Relaxed structures: Ba2AuO2Cl

In Ba2AuO2Cl, a fraction x of the Ba atoms was replaced by Ca. Every composition used one cell of 12 atoms with 4 of these sites, and the atoms and the lattice relaxed.

Ba2AuO2Cl (R-3m), relaxed in HSE06 (our DFT code):
{"group": "R-3m", "cell": {"a": 4.3, "c": 29.313}, "sites": [["Au", "3a", 0, 0, 0], ["Ba", "6c", 0, 0, 0.2434], ["Cl", "3b", 0, 0, 0.5], ["O", "6c", 0, 0, 0.0682]]}

Ba2AuO2Cl (started in R-3m), relaxed in AM05 (VASP):
{"group": "C2/m", "cell": {"a": 7.433, "b": 4.291, "c": 9.965, "beta": 104.38}, "sites": [["Au", "2a", 0, 0, 0], ["Ba", "4i", 0.2432, 0, 0.7304], ["Cl", "2d", 0, 0.5, 0.5], ["O", "4i", 0.0691, 0, 0.2064]]}

Ba2AuO2Cl (R-3m), relaxed in r2SCAN+D3(BJ) (our DFT code):
{"group": "R-3m", "cell": {"a": 4.3, "c": 28.817}, "sites": [["Au", "3a", 0, 0, 0], ["Ba", "6c", 0, 0, 0.243], ["Cl", "3b", 0, 0, 0.5], ["O", "6c", 0, 0, 0.0694]]}

Ba2AuO2Cl (R-3m), relaxed in TM (VASP):
{"group": "R-3m", "cell": {"a": 4.309, "c": 28.588}, "sites": [["Au", "3a", 0, 0, 0], ["Ba", "6c", 0, 0, 0.2429], ["Cl", "3b", 0, 0, 0.5], ["O", "6c", 0, 0, 0.0703]]}

Ba2AuO2Cl (R-3m), relaxed in HISS (our DFT code):
{"group": "R-3m", "cell": {"a": 4.284, "c": 29.216}, "sites": [["Au", "3a", 0, 0, 0], ["Ba", "6c", 0, 0, 0.2429], ["Cl", "3b", 0, 0, 0.5], ["O", "6c", 0, 0, 0.0681]]}

Ba3CaAu2O4Cl2 (Pm), relaxed in PBEsol (our DFT code):
{"group": "Pm", "cell": {"a": 7.175, "b": 4.122, "c": 9.788, "beta": 103.84}, "sites": [["Au", "1a", 0.0223, 0, 0.9958], ["Au", "1b", 0.4738, 0.5, 0.9887], ["Ba", "1a", 0.7568, 0, 0.2725], ["Ba", "1b", 0.2612, 0.5, 0.2831], ["Ba", "1b", 0.7497, 0.5, 0.7407], ["Ca", "1a", 0.2441, 0, 0.727], ["Cl", "1a", 0.4981, 0, 0.5155], ["Cl", "1b", 0.0036, 0.5, 0.5089], ["O", "1a", 0.0701, 0, 0.2041], ["O", "1a", 0.9639, 0, 0.7862], ["O", "1b", 0.3933, 0.5, 0.7792], ["O", "1b", 0.5631, 0.5, 0.1983]]}

Ba3CaAu2O4Cl2 (Pm), relaxed in r2SCAN (our DFT code):
{"group": "Pm", "cell": {"a": 7.247, "b": 4.157, "c": 9.902, "beta": 103.82}, "sites": [["Au", "1a", 0.0217, 0, 0.996], ["Au", "1b", 0.4743, 0.5, 0.9885], ["Ba", "1a", 0.7564, 0, 0.2711], ["Ba", "1b", 0.2608, 0.5, 0.2819], ["Ba", "1b", 0.7504, 0.5, 0.7419], ["Ca", "1a", 0.2438, 0, 0.727], ["Cl", "1a", 0.4976, 0, 0.5159], ["Cl", "1b", 0.0046, 0.5, 0.5094], ["O", "1a", 0.0696, 0, 0.2032], ["O", "1a", 0.9656, 0, 0.7877], ["O", "1b", 0.3927, 0.5, 0.7803], ["O", "1b", 0.5625, 0.5, 0.197]]}

Ba3CaAu2O4Cl2 (Pm), relaxed in TM (VASP):
{"group": "Pm", "cell": {"a": 7.233, "b": 4.146, "c": 9.8, "beta": 103.93}, "sites": [["Au", "1a", 0.023, 0, 0.9963], ["Au", "1b", 0.4726, 0.5, 0.9881], ["Ba", "1a", 0.7573, 0, 0.2724], ["Ba", "1b", 0.2622, 0.5, 0.2831], ["Ba", "1b", 0.749, 0.5, 0.7433], ["Ca", "1a", 0.2417, 0, 0.7227], ["Cl", "1a", 0.4988, 0, 0.516], ["Cl", "1b", 0.0058, 0.5, 0.5105], ["O", "1a", 0.0713, 0, 0.2066], ["O", "1a", 0.9624, 0, 0.7846], ["O", "1b", 0.3916, 0.5, 0.7767], ["O", "1b", 0.5642, 0.5, 0.1997]]}

BaCaAuO2Cl (P2/m), relaxed in PBEsol (our DFT code):
{"group": "P2/m", "cell": {"a": 7.012, "b": 3.97, "c": 9.668, "beta": 103.71}, "sites": [["Au", "1a", 0, 0, 0], ["Au", "1e", 0.5, 0.5, 0], ["Ba", "2n", 0.2552, 0.5, 0.2694], ["Ca", "2m", 0.2444, 0, 0.7252], ["Cl", "1f", 0, 0.5, 0.5], ["Cl", "1g", 0.5, 0, 0.5], ["O", "2m", 0.0343, 0, 0.21], ["O", "2n", 0.4002, 0.5, 0.7877]]}

BaCaAuO2Cl (P2/m), relaxed in r2SCAN (our DFT code):
{"group": "P2/m", "cell": {"a": 7.076, "b": 3.999, "c": 9.772, "beta": 103.71}, "sites": [["Au", "1a", 0, 0, 0], ["Au", "1e", 0.5, 0.5, 0], ["Ba", "2n", 0.2544, 0.5, 0.268], ["Ca", "2m", 0.2443, 0, 0.7251], ["Cl", "1f", 0, 0.5, 0.5], ["Cl", "1g", 0.5, 0, 0.5], ["O", "2m", 0.0325, 0, 0.2088], ["O", "2n", 0.3999, 0.5, 0.7886]]}

BaCaAuO2Cl (P2/m), relaxed in AM05 (VASP):
{"group": "P2/m", "cell": {"a": 7.048, "b": 3.998, "c": 9.747, "beta": 103.69}, "sites": [["Au", "1a", 0, 0, 0], ["Au", "1e", 0.5, 0.5, 0], ["Ba", "2n", 0.2547, 0.5, 0.2693], ["Ca", "2m", 0.2449, 0, 0.7282], ["Cl", "1f", 0, 0.5, 0.5], ["Cl", "1g", 0.5, 0, 0.5], ["O", "2m", 0.0354, 0, 0.2086], ["O", "2n", 0.4016, 0.5, 0.7893]]}

BaCaAuO2Cl (P2/m), relaxed in r2SCAN+D3(BJ) (our DFT code):
{"group": "P2/m", "cell": {"a": 7.043, "b": 3.975, "c": 9.716, "beta": 103.71}, "sites": [["Au", "1a", 0, 0, 0], ["Au", "1e", 0.5, 0.5, 0], ["Ba", "2n", 0.2547, 0.5, 0.2677], ["Ca", "2m", 0.244, 0, 0.7225], ["Cl", "1f", 0, 0.5, 0.5], ["Cl", "1g", 0.5, 0, 0.5], ["O", "2m", 0.0319, 0, 0.2097], ["O", "2n", 0.3994, 0.5, 0.7877]]}

BaCaAuO2Cl (P2/m), relaxed in TM (VASP):
{"group": "P2/m", "cell": {"a": 7.067, "b": 3.989, "c": 9.673, "beta": 103.81}, "sites": [["Au", "1a", 0, 0, 0], ["Au", "1e", 0.5, 0.5, 0], ["Ba", "2n", 0.2547, 0.5, 0.2661], ["Ca", "2m", 0.2432, 0, 0.7189], ["Cl", "1f", 0, 0.5, 0.5], ["Cl", "1g", 0.5, 0, 0.5], ["O", "2m", 0.0336, 0, 0.2121], ["O", "2n", 0.3993, 0.5, 0.7853]]}

BaCaAuO2Cl (P2/m), relaxed in HISS (our DFT code):
{"group": "P2/m", "cell": {"a": 7.036, "b": 3.987, "c": 9.829, "beta": 103.55}, "sites": [["Au", "1a", 0, 0, 0], ["Au", "1e", 0.5, 0.5, 0], ["Ba", "2n", 0.2547, 0.5, 0.2712], ["Ca", "2m", 0.2447, 0, 0.7277], ["Cl", "1f", 0, 0.5, 0.5], ["Cl", "1g", 0.5, 0, 0.5], ["O", "2m", 0.0342, 0, 0.2063], ["O", "2n", 0.4031, 0.5, 0.7914]]}

BaCa3Au2O4Cl2 (Pm), relaxed in PBEsol (our DFT code):
{"group": "Pm", "cell": {"a": 6.721, "b": 3.839, "c": 9.554, "beta": 103.37}, "sites": [["Au", "1a", 0.027, 0, 0.9988], ["Au", "1b", 0.4672, 0.5, 0.9885], ["Ba", "1a", 0.7558, 0, 0.2658], ["Ca", "1a", 0.2399, 0, 0.7203], ["Ca", "1b", 0.2619, 0.5, 0.2937], ["Ca", "1b", 0.7454, 0.5, 0.7353], ["Cl", "1a", 0.5018, 0, 0.5113], ["Cl", "1b", 0.0109, 0.5, 0.511], ["O", "1a", 0.1078, 0, 0.2141], ["O", "1a", 0.9316, 0, 0.7834], ["O", "1b", 0.4235, 0.5, 0.775], ["O", "1b", 0.527, 0.5, 0.2027]]}

BaCa3Au2O4Cl2 (Pm), relaxed in r2SCAN (our DFT code):
{"group": "Pm", "cell": {"a": 6.775, "b": 3.865, "c": 9.651, "beta": 103.41}, "sites": [["Au", "1a", 0.0254, 0, 0.9991], ["Au", "1b", 0.469, 0.5, 0.9883], ["Ba", "1a", 0.7549, 0, 0.2647], ["Ca", "1a", 0.2405, 0, 0.7209], ["Ca", "1b", 0.2619, 0.5, 0.2936], ["Ca", "1b", 0.7458, 0.5, 0.735], ["Cl", "1a", 0.5014, 0, 0.5114], ["Cl", "1b", 0.0115, 0.5, 0.5117], ["O", "1a", 0.1077, 0, 0.2137], ["O", "1a", 0.9323, 0, 0.7844], ["O", "1b", 0.4247, 0.5, 0.7757], ["O", "1b", 0.5251, 0.5, 0.2015]]}

BaCa3Au2O4Cl2 (Pm), relaxed in TM (VASP):
{"group": "Pm", "cell": {"a": 6.767, "b": 3.861, "c": 9.576, "beta": 103.55}, "sites": [["Au", "1a", 0.0315, 0, 0.0009], ["Au", "1b", 0.4634, 0.5, 0.9871], ["Ba", "1a", 0.7541, 0, 0.259], ["Ca", "1a", 0.2377, 0, 0.7171], ["Ca", "1b", 0.2652, 0.5, 0.3017], ["Ca", "1b", 0.7457, 0.5, 0.7348], ["Cl", "1a", 0.5055, 0, 0.5123], ["Cl", "1b", 0.0063, 0.5, 0.5103], ["O", "1a", 0.1118, 0, 0.2182], ["O", "1a", 0.9329, 0, 0.7835], ["O", "1b", 0.4218, 0.5, 0.772], ["O", "1b", 0.5242, 0.5, 0.2032]]}

Ca2AuO2Cl (R-3m), relaxed in HSE06 (our DFT code):
{"group": "R-3m", "cell": {"a": 3.764, "c": 27.961}, "sites": [["Au", "3a", 0, 0, 0], ["Ca", "6c", 0, 0, 0.2406], ["Cl", "3b", 0, 0, 0.5], ["O", "6c", 0, 0, 0.0719]]}

Ca2AuO2Cl (R-3m), relaxed in PBEsol (our DFT code):
{"group": "R-3m", "cell": {"a": 3.734, "c": 27.529}, "sites": [["Au", "3a", 0, 0, 0], ["Ca", "6c", 0, 0, 0.2403], ["Cl", "3b", 0, 0, 0.5], ["O", "6c", 0, 0, 0.0727]]}

Ca2AuO2Cl (R-3m), relaxed in r2SCAN (our DFT code):
{"group": "R-3m", "cell": {"a": 3.758, "c": 27.78}, "sites": [["Au", "3a", 0, 0, 0], ["Ca", "6c", 0, 0, 0.2404], ["Cl", "3b", 0, 0, 0.5], ["O", "6c", 0, 0, 0.0725]]}

Ca2AuO2Cl (started in R-3m), relaxed in AM05 (VASP):
{"group": "C2/m", "cell": {"a": 6.511, "b": 3.759, "c": 9.487, "beta": 103.23}, "sites": [["Au", "2a", 0, 0, 0], ["Ca", "4i", 0.2409, 0, 0.7223], ["Cl", "2d", 0, 0.5, 0.5], ["O", "4i", 0.072, 0, 0.2168]]}

Ca2AuO2Cl (R-3m), relaxed in r2SCAN+D3(BJ) (our DFT code):
{"group": "R-3m", "cell": {"a": 3.738, "c": 27.636}, "sites": [["Au", "3a", 0, 0, 0], ["Ca", "6c", 0, 0, 0.24], ["Cl", "3b", 0, 0, 0.5], ["O", "6c", 0, 0, 0.0727]]}

Ca2AuO2Cl (started in R-3m), relaxed in TM (VASP):
{"group": "C2/m", "cell": {"a": 6.531, "b": 3.764, "c": 9.454, "beta": 103.21}, "sites": [["Au", "2a", 0, 0, 0], ["Ca", "4i", 0.2389, 0, 0.7205], ["Cl", "2d", 0, 0.5, 0.5], ["O", "4i", 0.0743, 0, 0.2195]]}

Ca2AuO2Cl (R-3m), relaxed in HISS (our DFT code):
{"group": "R-3m", "cell": {"a": 3.748, "c": 27.903}, "sites": [["Au", "3a", 0, 0, 0], ["Ca", "6c", 0, 0, 0.2403], ["Cl", "3b", 0, 0, 0.5], ["O", "6c", 0, 0, 0.0717]]}
